Relaxed structures: CaZr on amorphous HfSiO4

The learned potential PET-MAD made the oxide and the electrode by melting and quenching. DFT then relaxed the atoms toward forces of 0.1 eV/Å.

A periodic stack of oxide and electrode (Ca18Hf19O76Si19Zr18), relaxed in r2SCAN:
150
Lattice="10.5 0 0 0 10.5 0 0 0 25.6427" pbc="T T T"
O 7.635 7.484 0.228
O 1.084 0.966 0.26
Si 10.17 1.814 0.268
O 6.913 2.518 0.308
O 2.199 9.137 0.567
O 6.167 9.694 0.693
O 4.211 6.973 1.046
Hf 0.126 8.521 1.089
Si 7.363 8.73 1.213
O 6.271 5.268 1.325
O 0.775 6.637 1.278
Hf 6.048 1.074 1.401
O 8.805 9.493 1.382
O 4.003 1.35 1.61
O 9.532 1.999 1.743
O 9.269 4.896 1.85
Si 4.787 5.773 1.908
Hf 2.338 0.108 1.962
Hf 7.548 3.893 2.005
O 3.73 4.522 2.045
Si 10.34 5.957 2.409
O 0.52 10 2.564
O 5.85 2.787 2.732
O 7.052 8.153 2.736
O 7.294 0.698 2.814
O 9.538 7.397 2.753
Hf 3.955 2.869 3.018
O 3.437 9.429 3.147
Hf 9.217 0.523 3.204
O 2.242 1.542 3.538
O 5.006 6.21 3.46
Si 8.339 7.993 3.703
O 7.444 4.538 3.841
O 0.574 5.599 3.804
O 8.825 9.331 4.443
O 9.495 1.852 4.628
Si 3.402 9.029 4.698
O 8.15 6.905 4.907
Si 4.806 6.49 5.016
Si 2.623 1.455 5.146
O 3.748 2.659 5.114
Si 7.568 5.375 5.18
O 4.694 8.127 5.229
O 2.088 8.214 5.16
Hf 1.411 6.258 5.51
O 3.275 10.476 5.525
O 3.473 5.808 5.639
O 6.078 5.788 5.801
Hf 10.207 3.086 6.013
O 1.404 1.656 6.169
O 1.23 4.385 6.241
O 8.581 4.599 6.166
O 0.246 7.134 6.825
Ca 8.778 8.24 6.835
Ca 3.389 3.948 7.089
Ca 1.528 9.726 7.199
O 9.575 2.621 7.755
Ca 7.998 1.062 8.044
Ca 8.098 4.514 8.476
Ca 4.92 7.57 8.628
Zr 0.385 6.919 8.982
Ca 0.68 2.397 9.463
Zr 4.082 0.223 10.101
Zr 9.991 9.446 10.122
Zr 5.62 2.657 10.34
Zr 2.34 5.398 10.496
Zr 8.086 7.48 10.531
Si 9.891 5.085 10.717
Zr 6.973 0.057 10.886
Zr 2.442 8.517 10.91
Zr 5.637 5.454 11.378
Zr 8.464 2.727 11.605
Zr 5.341 8.369 11.844
Zr 3.452 3.186 12.072
Zr 0.299 7.186 12.275
Ca 0.968 0.691 12.647
Zr 0.714 4.252 12.919
Zr 4.901 0.64 13.031
Zr 8.409 5.237 13.048
Zr 3.176 6.013 13.152
Zr 6.074 3.36 13.454
Ca 8.242 9.406 13.656
Ca 2.766 8.993 14.708
Ca 5.991 6.524 15.126
Ca 8.999 2.605 15.205
Ca 3.065 2.989 15.283
Ca 0.431 6.055 15.698
Ca 5.52 0.513 16.811
O 6.962 6.933 17.093
Ca 9.171 10.393 17.744
Ca 7.908 4.956 18.189
O 7.039 9.521 18.318
Si 6.764 7.89 18.351
Ca 1.223 2.573 18.578
O 4.716 0.455 19.037
O 5.287 7.698 18.97
O 2.394 6.042 19.15
O 10.164 8.951 19.252
O 7.945 7.267 19.362
O 5.623 4.515 19.451
Hf 4.331 6.086 19.518
O 10.246 6.293 19.537
Si 9.43 7.648 19.883
O 2.227 10.188 20.013
Hf 6.523 0.087 20.125
Si 3.521 0.646 20.136
O 1.051 4.095 20.248
Si 1.17 5.706 20.167
O 2.923 2.153 20.269
O 8.001 4.04 20.384
O 0.241 1.537 20.532
O 6.541 2.073 20.578
Si 6.408 3.703 20.63
Hf 8.833 2.202 20.879
Hf 0.439 10.004 20.932
O 6.812 9.02 21.274
O 4.352 6.295 21.375
O 4.453 0.296 21.515
O 9.353 8.188 21.457
O 1.325 6.384 21.59
Hf 1.619 2.825 21.814
O 5.884 4.019 22.129
Si 7.899 8.433 22.306
O 1.367 8.971 22.376
O 10.209 3.36 22.569
O 2.877 3.972 22.679
O 10.334 0.361 22.852
O 7.996 1.716 22.851
O 7.664 6.99 22.941
O 2.455 1.198 22.958
Si 4.008 0.646 23.074
Hf 4.236 5.326 23.078
Hf 1.072 7.159 23.417
O 8.102 9.57 23.448
Si 8.875 0.486 23.532
O 5.101 1.597 23.76
Hf 6.552 2.949 23.949
Si 9.801 4.186 23.948
O 10.375 5.663 24.039
O 5.254 7.09 24.042
O 3.739 9.862 24.049
O 8.149 4.36 24.143
O 2.793 6.361 24.114
Hf 1.555 9.977 24.174
O 5.532 4.576 24.502
Hf 6.947 6.192 24.589
O 0.067 8.59 24.743
Hf 3.681 7.953 25.02
O 9.091 0.916 25.063
O 10.344 3.241 25.168

A periodic stack of oxide and electrode (Ca18Hf19O76Si19Zr18), relaxed in r2SCAN:
150
Lattice="10.5 0 0 0 10.5 0 0 0 25.2848" pbc="T T T"
O 8.546 1.24 0.117
O 2.107 0.219 0.186
O 1.464 7.828 0.226
O 3.404 5.604 0.277
O 0.91 4.673 0.372
O 4.77 1.101 0.58
O 3.01 2.931 0.625
Si 2.417 4.453 0.831
O 6.975 9.127 1.038
Hf 0.843 9.601 1.095
Hf 5.174 9.713 1.256
Hf 8.108 7.554 1.395
Si 9.131 1.709 1.545
O 9.333 3.31 1.534
O 9.082 5.727 1.773
O 5.624 4.031 1.945
O 0.007 0.912 1.974
Hf 4.404 2.517 2.182
O 6.585 6.545 2.216
O 2.714 4.356 2.483
O 4.174 8.636 2.608
O 9.428 8.565 2.602
O 8.068 1.455 2.739
O 5.532 0.738 3.021
Si 6.146 5.18 2.973
O 1.792 9.671 3.065
Hf 9.417 4.521 3.303
O 2.985 1.64 3.619
O 0.628 5.59 3.556
Si 7.027 0.725 3.718
Si 1.679 4.403 3.727
Si 3.107 8.93 3.735
O 0.624 3.104 3.784
O 7.441 4.595 3.818
Hf 1.069 1.043 3.887
O 7.471 9.689 4.019
O 4.985 5.531 4.094
Si 9.034 9.169 4.07
O 9.878 10.481 4.471
O 2.558 7.671 4.619
O 3.844 9.926 4.862
Hf 4.685 1.77 4.97
O 6.714 1.59 5.063
O 2.598 4.397 5.065
Si 4.165 4.9 5.338
O 9.23 8.144 5.326
O 9.463 4.792 5.538
O 1.549 0.175 5.778
O 4.933 3.613 5.975
Ca 7.36 3.831 6.08
Si 2.66 7.259 6.201
O 3.883 6.184 6.344
Si 3.005 10.164 6.278
Hf 9.639 6.517 6.473
O 1.254 6.658 6.801
Ca 10.08 10.15 6.756
O 3.766 0.9 6.942
O 2.967 8.684 6.983
Ca 0.579 3.58 7.194
Ca 6.562 7.935 8.283
Ca 8.077 1.626 9.078
Zr 1.173 6.425 9.142
Ca 3.844 1.186 9.185
Zr 8.515 5.6 9.455
Zr 5.16 4.948 9.67
Ca 9.57 8.917 10.351
Zr 10.269 3.772 10.635
Zr 2.517 3.971 10.629
Zr 3.86 7.158 10.767
Zr 6.638 3.414 11.338
Zr 0.995 1.249 11.684
Zr 2.286 9.305 11.708
Ca 5.971 9.958 11.709
Zr 6.675 6.55 11.871
Zr 1.084 6.311 12.154
Zr 8.635 1.703 12.585
Zr 3.836 1.889 12.653
Zr 4.3 4.949 12.91
Zr 8.868 4.716 13.197
Zr 1.362 3.668 13.407
Zr 3.747 7.698 13.609
Ca 9.106 8.691 13.789
Zr 6.445 2.892 14.169
Ca 1.86 10.459 14.824
Ca 5.793 10.222 15.318
Ca 6.496 6.097 15.511
Ca 0.972 6.321 15.539
Ca 9.358 2.617 16.02
Ca 3.78 3.438 16.347
Ca 8.229 8.277 17.888
Ca 4.139 7.675 18.016
O 0.134 1.534 18.107
O 10.281 9.299 18.174
O 10.269 4.135 18.564
O 2.226 3.061 18.834
Si 10.163 0.197 19.018
Ca 6.529 1.284 19.018
Si 0.61 2.824 19.035
O 4.867 3.171 19.032
O 7.722 4.685 19.031
O 9.578 6.703 18.992
Si 9.218 5.155 19.366
O 8.642 0.52 19.536
Hf 5.804 4.979 19.53
Si 3.507 2.664 19.803
O 4.206 6.23 19.868
O 3.522 1.057 20.016
Hf 0.182 8.201 19.985
O 2.387 8.535 20.075
O 0.706 10.359 20.253
O 0.223 2.383 20.518
O 1.096 6.462 20.939
O 9.462 4.974 20.975
O 6.559 0.549 21.165
O 3.474 3.439 21.194
Hf 3.079 7.032 21.27
Hf 8.424 9.742 21.278
Hf 2.817 10.203 21.272
O 6.227 4.959 21.464
O 7.077 8.237 21.499
O 4.384 8.693 21.72
Si 0.266 5.374 21.836
O 1.254 4.123 21.987
O 9.943 8.509 21.987
Hf 0.486 2.141 22.447
Si 5.831 8.38 22.513
O 1.754 0.587 22.66
Si 5.998 0.674 22.671
O 9.248 0.815 22.689
Si 3.015 3.969 22.688
O 4.377 0.846 22.771
O 3.159 5.63 22.789
O 2.072 8.038 22.97
O 10.382 5.875 23.32
Hf 5.913 5.01 23.363
O 5.448 7.043 23.398
O 6.251 9.709 23.396
O 6.909 1.803 23.459
O 4.458 3.64 23.534
O 2.138 2.851 23.578
O 9.544 3.008 23.774
Hf 0.041 7.959 23.841
Si 8.494 1.72 23.855
O 7.523 4.715 24.412
Hf 3.278 1.41 24.478
Hf 3.164 7.3 24.55
O 9.006 7.029 24.955
O 10.024 9.487 24.958
Hf 9.419 4.929 25.137
O 4.207 8.807 25.107

A periodic stack of oxide and electrode (Ca18Hf19O76Si19Zr18), relaxed in r2SCAN:
150
Lattice="10.5 0 0 0 10.5 0 0 0 25.6281" pbc="T T T"
O 6.06 2.217 0.037
O 5.806 9.441 0.048
O 9.684 1.756 0.317
Hf 1.109 1.899 0.346
O 3.318 5.193 0.554
Hf 0.099 6.432 0.835
Si 2.345 9.048 0.861
O 8.254 9.706 0.916
O 1.48 7.738 1.212
O 5.453 7.106 1.252
Si 5.271 8.713 1.396
O 1.393 10.312 1.462
O 9.028 7.183 1.588
O 3.723 9.057 1.714
O 2.244 2.456 2.039
Hf 4.43 5.658 1.997
O 7.709 2.851 2.112
O 0.379 4.917 2.104
O 4.832 3.531 2.29
Hf 8.291 8.717 2.619
O 6.188 9.142 2.67
Si 6.41 3.433 2.84
Si 3.587 2.438 2.854
O 4.451 1.099 3.001
Si 0.741 10.376 3.017
O 10.454 1.269 3.133
O 6.505 5.069 3.194
O 3.228 6.444 3.312
O 10.181 9.186 3.339
Hf 8.679 1.872 3.739
Si 0.069 4.963 3.664
O 7.823 0.103 3.831
O 8.992 4.75 3.974
O 1.969 10.285 4.066
Hf 5.743 0.211 4.185
O 6.455 2.5 4.178
O 7.967 7.214 4.19
Si 7.64 5.643 4.344
O 0.655 6.395 4.258
O 3.352 3.078 4.362
O 0.833 3.83 4.542
Si 2.258 6.607 4.576
O 4.447 9.31 4.698
Si 2.934 9.535 5.144
Si 2.255 3.803 5.312
O 2.247 8.039 5.311
O 2.731 5.381 5.572
Ca 9.961 8.334 5.568
O 8.644 2.203 5.668
O 7.128 5.045 5.765
O 5.504 0.997 6.09
Hf 6.665 2.838 6.321
O 2.92 10.378 6.525
O 2.239 3.112 6.758
O 5.011 3.409 7.234
Hf 3.735 1.731 7.267
Ca 4.563 5.646 7.435
Ca 8.43 5.616 7.701
Zr 8.895 1.509 7.753
Ca 6.177 9.973 8.151
Zr 0.993 6.887 8.439
Zr 2.45 9.498 8.496
Zr 1.727 3.951 8.829
Zr 9.543 8.885 8.85
Zr 0.635 1.25 9.48
Ca 6.04 2.851 9.619
Zr 9.402 3.508 10.119
Zr 3.009 6.784 10.223
Zr 3.161 1.396 10.414
Zr 8.707 0.408 10.797
Ca 6.981 7.307 10.804
Zr 1.026 9.121 11.097
Zr 0.066 6.2 11.169
Zr 4.079 9.356 11.65
Zr 1.567 3.842 11.811
Ca 4.683 4.738 12.33
Zr 0.339 1.52 12.549
Zr 2.288 7.209 13.063
Ca 8.487 4.148 13.254
Ca 6.386 0.967 13.415
Zr 3.147 1.901 13.524
Ca 9.365 8.496 13.608
Zr 2.138 9.843 14.018
Ca 5.289 7.959 14.632
Ca 1.384 4.412 15.238
Ca 9.958 0.969 15.819
Ca 5.329 3.946 15.799
Ca 1.638 7.899 16.494
Ca 8.595 5.881 16.655
O 0.473 5.898 16.816
Ca 3.451 0.827 16.993
Si 0.462 5.986 18.432
O 0.766 7.617 18.711
O 9.418 5.742 18.878
O 1.471 4.97 19.122
Ca 7.383 2.33 19.371
O 3.748 10.276 19.417
O 9.136 9.125 19.522
O 6.452 9.351 19.468
O 1.198 9.953 19.824
O 2.279 2.02 19.888
Si 0.192 8.678 19.864
Si 4.913 9.271 20.101
Si 2.432 0.463 20.244
O 4.488 7.729 20.174
Si 7.75 8.697 20.285
O 9.643 3.249 20.534
O 7.191 4.231 20.544
O 7.681 7.09 20.583
Hf 1.959 4.048 20.816
Hf 8.842 5.233 20.775
O 5.751 1.959 20.922
O 3.908 4.486 21.039
O 8.235 1.17 21.186
O 0.069 7.84 21.229
O 5.024 9.932 21.575
Si 9.456 2.097 21.664
O 0.269 1.175 21.807
Hf 4.035 6.542 21.762
O 7.541 9.172 21.846
O 2.614 0.38 21.927
Hf 5.685 3.74 21.862
O 0.352 5.026 21.904
O 2.67 8.172 22.237
Hf 6.565 0.689 22.282
O 5.843 5.714 22.38
Hf 1.202 6.87 22.564
Si 1.566 1.405 22.747
O 2.065 2.953 22.653
O 8.539 5.809 22.73
Hf 7.087 7.305 22.761
O 9.267 2.722 23.174
O 5.112 7.923 23.173
Hf 3.835 9.432 23.295
O 2.865 5.826 23.4
O 4.821 0.754 23.716
O 4.675 3.511 23.704
Hf 9.816 4.601 23.849
O 7.592 0.303 24.196
O 1.353 0.921 24.241
O 7.728 8.121 24.441
Hf 2.874 4.205 24.512
O 0.233 6.364 24.451
Si 4.838 2.119 24.621
Hf 7.972 2.327 25.022
O 0.955 3.749 25.032
O 2.736 9.18 24.957
O 8.453 4.27 25.168
Si 7.405 9.512 25.185
O 3.367 2.3 25.338

A periodic stack of oxide and electrode (Ca18Hf19O76Si19Zr18), relaxed in r2SCAN:
150
Lattice="10.5 0 0 0 10.5 0 0 0 25.0566" pbc="T T T"
Hf 4.076 1.891 0.146
O 8.434 2.013 0.102
Si 10.018 1.961 0.342
O 9.105 6.577 0.432
O 10.464 0.411 0.505
O 3.459 10.247 0.47
O 1.35 5.173 0.633
O 6.597 7.218 0.916
O 5.842 2.03 0.972
Si 7.332 2.619 1.143
O 7.435 4.202 1.059
Hf 0.349 6.832 1.321
O 2.597 1.798 1.444
O 3.74 6.195 1.488
O 9.593 8.748 1.504
O 10.389 2.741 1.723
Hf 1.879 3.561 1.742
Si 0.102 9.966 1.802
O 1.537 9.183 1.858
Hf 7.867 5.874 2.02
Si 3.067 9.799 2.022
O 4.157 8.684 2.308
O 7.888 1.982 2.629
O 9.779 5.859 2.798
O 6.558 10.051 2.897
O 3.351 4.295 3.039
O 1.744 6.574 3.033
Si 3.321 5.984 3.115
O 10.386 0.263 3.185
O 3.052 0.207 3.397
O 7.37 7.434 3.486
Si 6.986 0.923 3.564
O 7.161 4.806 3.619
O 1.095 3.488 3.686
Hf 5.5 8.422 3.68
Hf 9.926 2.361 3.841
O 4.529 6.668 3.95
O 5.849 1.706 4.326
Hf 0.637 5.571 4.609
O 9.629 8.344 4.626
O 8.218 0.618 4.699
Si 8.21 7.655 4.862
Hf 2.764 3.766 5.034
O 9.237 3.954 4.957
Si 3.303 10.388 4.993
Si 7.744 4.671 5.083
O 4.581 9.401 5.195
Hf 0.094 10.058 5.222
O 0.306 1.51 5.349
O 1.983 9.521 5.5
O 7.24 8.787 5.636
O 8.161 6.214 5.677
O 3.477 1.244 5.873
Hf 5.309 2.434 6.137
Si 7.808 10.294 6.096
O 6.799 3.902 6.164
O 0.543 6.55 6.242
O 3.923 3.785 6.681
O 9.251 10.086 6.805
O 6.694 0.649 6.851
Ca 2.233 7.607 7.133
Ca 9.691 5.617 7.74
Ca 5.304 9.57 7.979
Ca 2.569 1.934 8.135
Ca 5.074 5.04 8.287
Ca 7.419 2.06 8.736
Ca 9.816 9.563 9.15
Zr 2.623 9.469 10.324
Zr 1.115 6.893 10.483
Zr 4.857 1.261 10.693
Zr 6.998 8.563 10.704
Ca 10.436 3.064 10.953
Zr 4.338 6.996 11.049
Zr 8.728 5.93 11.115
Zr 3.179 3.853 11.293
Zr 6.047 4.425 11.578
Zr 2.192 0.829 12.426
Ca 7.782 0.873 12.375
Zr 9.762 8.347 12.411
Zr 4.908 9.542 12.724
Zr 0.752 5.758 13.031
Zr 6.789 6.987 13.132
Zr 2.308 8.344 13.246
Zr 4.729 2.531 13.576
Zr 3.847 5.487 13.595
Zr 1.743 3.121 14.088
Ca 8.357 4.131 14.409
Ca 10.373 0.354 14.936
Zr 3.317 0.4 15.144
Ca 4.76 7.85 15.848
Ca 0.386 7.307 16.018
Ca 6.681 0.761 16.374
Ca 3.701 3.626 16.873
Si 9.434 10.017 17.757
Ca 0.17 2.385 17.878
O 9.795 8.312 17.997
O 7.824 9.917 18.364
O 6.375 1.414 18.811
Ca 3.137 9.315 18.771
O 4.269 3.056 19.031
Ca 7.98 5.07 19.007
O 10.224 0.296 19.074
Si 10.246 7.86 19.501
Si 6.845 10.484 19.508
O 1.441 3.114 19.624
O 5.51 9.479 19.608
Si 5.635 2.554 19.744
O 1.255 8.399 19.73
O 9.723 6.356 19.809
O 2.287 5.665 20.147
O 2.378 0.36 20.311
O 6.643 3.702 20.262
Hf 0.497 4.729 20.409
Hf 2.964 2.218 20.525
O 4.21 7.443 20.569
O 9.495 8.719 20.7
Hf 0.529 10.179 20.814
O 6.918 7.643 20.88
Si 5.52 8.391 20.863
O 7.336 0.242 21.017
O 4.992 1.761 21.032
Si 3.467 6.073 21.129
O 4.525 4.928 21.479
O 10.378 3.717 21.952
O 7.96 5.388 22.046
Hf 8.623 7.285 22.047
O 0.137 1.064 22.146
O 0.205 6.671 22.209
O 5.113 9.292 22.183
O 2.262 2.63 22.344
Hf 6.323 4.389 22.281
O 2.769 6.459 22.622
O 1.896 8.962 22.586
Hf 6.301 0.722 22.693
Si 0.662 2.51 22.656
Si 1.395 7.415 22.965
O 6.526 2.641 23.124
O 9.4 8.572 23.441
O 4.349 0.792 23.499
O 7.097 7.483 23.563
Hf 3.642 9.393 23.637
O 5.419 5.454 24.04
O 7.104 10.176 24.188
O 0.449 2.618 24.273
O 4.484 7.74 24.388
Si 5.913 6.924 24.519
O 1.595 7.372 24.593
Hf 3.215 5.75 24.783
Hf 8.208 8.661 24.909
O 3.397 3.756 25.032

A periodic stack of oxide and electrode (Ca18Hf19O76Si19Zr18), relaxed in r2SCAN:
150
Lattice="10.5 0 0 0 10.5 0 0 0 25.5628" pbc="T T T"
O 1.596 6.372 0.019
O 4.395 8.58 0.247
O 6.763 5.016 0.344
O 1.073 9.826 0.379
O 9.931 2.71 0.565
Si 5.739 3.901 0.864
O 4.212 4.543 1.079
O 8.973 10.463 1.23
O 7.552 7.731 1.338
O 5.862 0.069 1.379
O 9.237 5.659 1.492
Si 4.603 9.585 1.579
Hf 0.583 6.345 1.928
Si 1.505 9.776 1.922
O 1.675 4.568 1.987
Hf 9.779 1.709 2.211
O 3.447 6.554 2.244
Hf 7.432 9.531 2.192
O 3.12 9.895 2.166
O 6.173 3.349 2.311
Si 3.19 4.894 2.345
O 0.944 8.375 2.572
O 5.34 8.671 2.748
O 0.835 0.523 2.765
Hf 8.111 6.48 2.989
O 7.95 1.575 3.084
Si 7.171 2.949 3.517
O 8.358 8.631 3.731
O 8.24 4.18 3.768
O 3.624 4.307 3.783
O 10.457 2.63 3.948
O 0.857 6.159 3.939
O 6.26 6.197 4.065
Hf 4.693 7.284 4.103
Hf 10.271 7.897 4.366
Hf 10.24 4.596 4.681
O 6.339 2.815 4.906
O 8.966 6.281 4.928
Hf 1.104 1.272 5.03
O 2.989 1.685 5.119
O 3.308 6.405 5.25
O 0.798 9.748 5.191
Si 3.069 4.827 5.277
O 1.586 4.248 5.62
O 5.183 8.441 5.605
Hf 4.693 2.203 5.909
Ca 7.166 5.066 5.89
O 0.526 7.578 6.318
O 4.097 4.149 6.363
O 4.987 0.354 6.603
Si 1.173 9.062 6.748
O 0.502 1.578 6.824
O 2.878 9.066 6.774
Si 4.511 9.298 6.78
Ca 1.009 3.504 7.771
Ca 10.033 6.808 8.155
O 4.989 8.959 8.299
Ca 4.448 4.539 8.699
Ca 10.408 0.402 8.775
Ca 5.561 0.788 8.855
Ca 2.898 8.467 9.331
Ca 6.591 7.884 9.537
Ca 8.091 4.019 9.947
Zr 1.738 5.573 10.939
Zr 2.975 2.148 10.984
Zr 7.806 0.643 11.554
Zr 9.922 8.347 11.624
Zr 0.34 2.799 11.764
Zr 1.53 10.241 11.976
Zr 4.635 10.097 12.071
Zr 4.466 6.668 12.186
Zr 5.401 3.014 12.36
Zr 9.852 5.447 12.655
Zr 7.12 8.555 13.083
Zr 8.326 2.958 13.388
Zr 1.806 7.435 13.405
Zr 2.813 4.408 13.465
Zr 9.5 0.155 13.819
Zr 3.159 1.318 13.93
Zr 6.36 0.777 14.355
Ca 6.16 5.355 14.724
Zr 4.482 8.763 14.658
Ca 0.529 2.989 15.282
Ca 9.653 6.555 15.683
Ca 1.197 9.705 16.227
Ca 7.727 9.162 16.639
Ca 3.186 6.401 16.726
Ca 4.229 2.892 17.058
Ca 7.987 2.727 17.156
O 9.778 8.181 17.22
Hf 6.469 6.037 18.137
O 8.033 4.727 18.517
Ca 4.554 9.253 18.482
O 0.846 9.747 18.564
O 4.59 6.978 18.652
Si 10.176 8.628 18.704
O 1.806 1.823 19.106
O 7.345 7.618 19.052
Hf 0.064 1.002 19.349
O 9.275 2.592 19.275
O 8.946 9.571 19.393
O 3.843 3.404 19.474
Si 8.954 4.14 19.732
O 2.199 6.019 19.692
O 10.497 7.484 19.759
O 10.359 4.904 19.931
Hf 4.125 5.449 19.911
O 6.342 9.833 19.998
Si 3.06 2.131 20.079
Si 7.611 8.819 20.077
O 4.081 0.832 20.15
Si 0.753 6.185 20.39
O 8.142 4.246 21.125
O 0.273 0.44 21.211
O 6.787 2.023 21.347
Hf 5.569 0.548 21.44
O 5.175 6.235 21.447
O 2.518 2.342 21.586
O 7.848 8.498 21.638
O 0.811 6.413 21.99
Si 7.331 3.319 22.171
O 3.517 4.586 22.178
Si 0.804 0.031 22.675
Si 4.939 5.284 22.721
Si 2.562 3.404 22.794
O 6.092 4.15 22.806
O 5.578 9.247 22.785
O 2.418 10.385 22.794
Si 7.132 8.658 23.112
O 4.903 1.147 23.231
O 1.072 3.792 23.178
O 0.252 9.056 23.193
O 8.319 2.869 23.355
O 0.064 0.979 23.812
Hf 0.712 7.12 23.834
O 7.119 7.246 23.866
Hf 3.808 9.612 23.945
O 2.73 7.87 23.974
O 7.939 9.753 23.984
O 3.248 2.911 24.17
O 4.609 5.859 24.177
Hf 9.983 3.329 24.251
O 9.644 5.338 24.309
Si 4.399 1.865 24.607
Hf 9.729 9.874 24.955
O 9.737 7.819 25.135
O 3.765 0.566 25.338
Hf 8.182 6.355 25.321
O 5.542 2.661 25.405
Hf 3.557 6.727 25.559

A periodic stack of oxide and electrode (Ca18Hf19O76Si19Zr18), relaxed in r2SCAN:
150
Lattice="10.5 0 0 0 10.5 0 0 0 24.9678" pbc="T T T"
Si 6.411 6.854 0.021
O 5.223 3.827 0.208
Si 3.629 4.15 0.219
O 7.225 5.446 0.172
Si 6.858 3.869 0.298
O 7.434 8.049 0.332
O 3.193 5.686 0.565
O 4.215 0.142 0.693
O 6.896 0.314 0.665
O 10.418 6.513 0.79
Si 0.154 0.075 0.972
O 1.737 10.204 0.981
Si 3.638 7.149 1.119
O 5.255 7.014 1.163
O 9.737 9.328 1.363
O 3.005 3.3 1.464
Si 5.523 0.364 1.59
O 7.608 3.229 1.584
O 10.482 3.691 1.697
Hf 7.857 9.182 1.889
O 0.143 1.117 2.238
Hf 0.12 5.479 2.429
O 5.425 1.709 2.457
O 2.941 7.582 2.512
O 5.766 9.568 2.606
Hf 9.138 2.662 2.686
Si 2.983 3.87 2.97
O 8.196 0.44 3.219
O 2.021 5.135 3.158
O 7.952 7.79 3.302
O 4.495 4.143 3.536
Hf 1.546 0.793 3.709
O 9.217 4.54 3.689
O 2.615 2.582 3.92
O 3.597 0.261 4.034
O 0.399 6.769 4.13
Hf 4.675 2.017 4.252
O 4.778 7.084 4.332
O 7.77 2.562 4.507
Hf 2.611 7.016 4.46
Hf 4.947 9.152 4.545
Si 7.641 0.922 4.65
O 0.035 1.946 4.625
Si 7.64 7.485 4.836
O 0.999 9.866 4.846
O 6.09 0.568 4.985
O 7.175 5.915 5.047
Hf 5.114 5.221 5.305
Hf 8.439 4.246 5.527
O 3.255 8.645 5.548
O 6.68 8.574 5.555
O 3.186 5.544 5.693
Si 10.378 6.846 5.67
O 9.02 7.762 5.74
O 5.187 3.196 5.821
O 8.666 0.535 5.912
Si 10.014 1.556 6.126
O 9.906 5.433 6.314
O 1.225 7.405 6.371
Hf 1.722 9.541 6.728
O 9.374 2.896 6.793
O 0.675 0.874 7.025
Ca 8.229 9.249 7.455
Ca 2.484 5.94 7.854
Ca 5.535 2.698 7.996
Ca 9.521 4.494 8.556
Ca 6.037 6.371 8.833
Ca 1.888 1.614 8.947
Zr 4.064 9.64 9.614
Zr 0.921 8.461 9.85
Zr 6.911 9.162 10.76
Zr 6.937 3.928 11.142
Zr 1.029 5.537 11.057
Zr 8.847 6.921 11.118
Zr 3.393 7.079 11.058
Zr 3.6 4.011 11.266
Zr 4.767 1.575 11.593
Ca 10.417 2.615 11.667
Zr 2.189 10.341 11.871
Zr 9.708 9.949 11.99
Zr 6.079 6.415 12.41
Zr 7.412 1.103 12.712
Zr 0.793 7.81 12.849
Zr 4.818 9.209 12.769
Zr 5.837 3.509 13.803
Ca 9.03 4.929 13.833
Zr 7.609 8.703 13.765
Ca 2.754 5.601 14.297
Ca 2.486 2.208 14.367
Zr 5.71 0.76 14.922
Ca 9.741 0.639 15.272
Ca 2.913 9.281 15.548
Ca 5.968 6.643 15.887
Ca 10.047 7.642 16.238
Ca 7.77 3.074 17.353
Hf 0.817 3.118 17.541
Ca 4.366 2.662 17.59
O 9.805 4.432 17.805
Ca 6.377 9.777 18.141
O 10.057 1.633 18.173
O 9.597 7.045 18.377
O 7.494 5.259 18.685
O 2.251 2.458 18.844
Si 9.09 5.481 18.807
Ca 1.47 10.459 18.993
O 6.351 2.778 19.19
O 7.889 0.746 19.401
O 4.187 4.011 19.559
Si 9.372 1.462 19.67
Si 10.022 7.347 19.988
O 5.404 0.391 20.095
Hf 6.053 4.775 20.102
Si 6.595 1.499 20.173
Si 2.934 3.213 20.191
O 9.13 2.921 20.285
O 9.66 5.756 20.329
O 1.007 7.804 20.283
O 10.309 0.488 20.536
O 8.937 8.395 20.554
O 1.875 4.243 20.816
O 2.436 9.931 20.837
O 5.163 6.333 20.934
O 3.409 2.09 21.25
O 7.179 4.504 21.575
O 6.574 8.438 21.567
O 6.999 1.883 21.669
Hf 4.04 0.26 21.752
Hf 1.977 8.337 22.022
Si 8.131 8.489 21.977
Si 5.36 7.463 22.057
O 4.056 8.415 22.082
Hf 8.702 3.372 22.273
O 0.288 2.541 22.51
Hf 10.271 0.607 22.659
Hf 1.343 4.269 22.693
O 8.399 9.948 22.673
O 1.497 6.41 22.832
O 8.545 7.265 22.903
O 5.453 0.335 23.137
O 0.367 8.797 23.09
O 9.926 4.877 23.209
O 2.689 10.298 23.419
O 5.684 6.892 23.538
Hf 7.238 0.916 23.555
O 2.869 3.769 23.832
Hf 10.239 6.836 23.824
O 7.452 2.975 24.015
O 10.083 0.793 24.64
Si 2.993 9.871 24.948
O 3.201 8.256 24.958
